Relaxed structures: Im-3m W(110) on P42/mnm SnO2(110)

6 cells of W(110) on 2 of SnO2(110), with [001] along [001]; the film is strained by +1.5% and +0.3% in the plane and −0.5% along its normal. The learned potential PET-MAD placed the film on the substrate, for up to three pairs of terminations. DFT then relaxed up to 6 Å on each side of the interface, with the rest of the substrate held and the rest of the film rigid, and the same atoms of each slab alone.

The interface (O48Sn24W36), relaxed in r2SCAN+rVV10:
108
Lattice="3.2048 0 0 0 13.4405 0 0 0 46.08" pbc="T T F"
O 3.204 0 7.074
O 3.204 6.721 7.074
O 1.602 2.111 8.247
O 1.602 4.6 8.245
Sn 1.602 6.716 8.24
O 1.602 8.831 8.247
O 1.602 11.32 8.245
Sn 1.602 13.437 8.24
Sn 3.204 3.356 8.51
Sn 3.204 10.076 8.51
O 0.001 6.716 9.687
O 0.001 13.437 9.687
O 3.204 3.359 10.503
O 3.204 10.08 10.503
Sn 0 6.718 11.734
Sn 0 13.438 11.734
O 1.603 1.313 11.78
Sn 1.602 3.358 11.823
O 1.602 5.403 11.782
O 1.603 8.033 11.78
Sn 1.602 10.078 11.823
O 1.602 12.123 11.782
O 0 3.36 13.08
O 0 10.08 13.08
O 0 0 13.828
O 0 6.72 13.828
Sn 1.602 0 15.134
O 1.602 2.054 15.134
Sn 0 3.36 15.134
O 1.602 4.666 15.134
Sn 1.602 6.72 15.134
O 1.602 8.774 15.134
Sn 0 10.08 15.134
O 1.602 11.386 15.134
O 0 0 16.44
O 0 6.72 16.44
O 0 3.36 17.188
O 0 10.08 17.188
Sn 0 0 18.494
O 1.602 1.306 18.494
Sn 1.602 3.36 18.494
O 1.602 5.414 18.494
Sn 0 6.72 18.494
O 1.602 8.026 18.494
Sn 1.602 10.08 18.494
O 1.602 12.134 18.494
O 0 3.36 19.8
O 0 10.08 19.8
O 0 0 20.548
O 0 6.72 20.548
Sn 0.006 3.369 21.801
O 1.61 4.656 21.784
Sn 3.198 10.089 21.801
O 1.594 11.376 21.784
O 1.606 2.052 21.9
Sn 1.611 6.706 21.889
O 1.598 8.772 21.9
Sn 1.594 13.426 21.889
O 0.018 6.588 23.224
O 3.187 13.309 23.224
O 0.014 3.607 23.835
O 3.191 10.328 23.835
O 1.569 1.415 24.816
O 1.636 8.136 24.816
Sn 1.615 3.418 25.048
Sn 1.589 10.139 25.048
Sn 3.144 0.178 25.314
Sn 0.06 6.898 25.314
O 1.685 5.41 25.59
O 1.519 12.13 25.589
O 3.188 3.067 26.423
O 0.016 9.787 26.424
W 2.639 1.585 28.024
W 2.227 6.148 28.016
W 0.563 8.305 28.024
W 0.975 12.869 28.016
W 0.694 3.948 28.21
W 2.509 10.669 28.21
W 0.847 1.637 30.227
W 2.354 8.358 30.227
W 2.394 3.902 30.284
W 0.757 6.146 30.272
W 0.808 10.622 30.283
W 2.445 12.866 30.272
W 2.421 1.657 32.484
W 0.789 3.889 32.496
W 2.388 6.136 32.483
W 0.78 8.378 32.484
W 2.413 10.609 32.496
W 0.814 12.856 32.483
W 0.8 1.655 34.71
W 2.403 3.895 34.71
W 0.8 6.135 34.71
W 2.403 8.376 34.71
W 0.8 10.616 34.71
W 2.403 12.856 34.71
W 2.405 1.653 36.925
W 0.803 3.893 36.925
W 2.405 6.133 36.925
W 0.803 8.373 36.925
W 2.405 10.613 36.925
W 0.803 12.853 36.925
W 0.809 1.65 39.061
W 2.411 3.89 39.061
W 0.809 6.13 39.061
W 2.411 8.37 39.061
W 0.809 10.61 39.061
W 2.411 12.851 39.061

The strained slab of Im-3m W(110) alone (W36), relaxed in r2SCAN+rVV10:
36
Lattice="3.2048 0 0 0 13.4405 0 0 0 24" pbc="T T F"
W 2.411 1.657 6.537
W 0.811 3.897 6.537
W 2.413 6.138 6.537
W 0.81 8.379 6.536
W 2.412 10.616 6.537
W 0.809 12.858 6.538
W 0.802 1.661 8.674
W 2.403 3.901 8.674
W 0.802 6.14 8.674
W 2.404 8.38 8.674
W 0.8 10.62 8.675
W 2.402 12.86 8.674
W 2.401 1.663 10.89
W 0.799 3.903 10.891
W 2.402 6.143 10.891
W 0.798 8.383 10.891
W 2.401 10.623 10.891
W 0.798 12.863 10.891
W 0.797 1.664 13.113
W 2.399 3.904 13.113
W 0.797 6.144 13.113
W 2.399 8.384 13.113
W 0.797 10.624 13.113
W 2.399 12.864 13.113
W 2.402 1.661 15.328
W 0.799 3.902 15.328
W 2.402 6.142 15.328
W 0.799 8.382 15.328
W 2.402 10.622 15.328
W 0.799 12.862 15.328
W 0.806 1.659 17.464
W 2.408 3.899 17.464
W 0.806 6.139 17.464
W 2.408 8.379 17.464
W 0.806 10.619 17.464
W 2.408 12.859 17.464
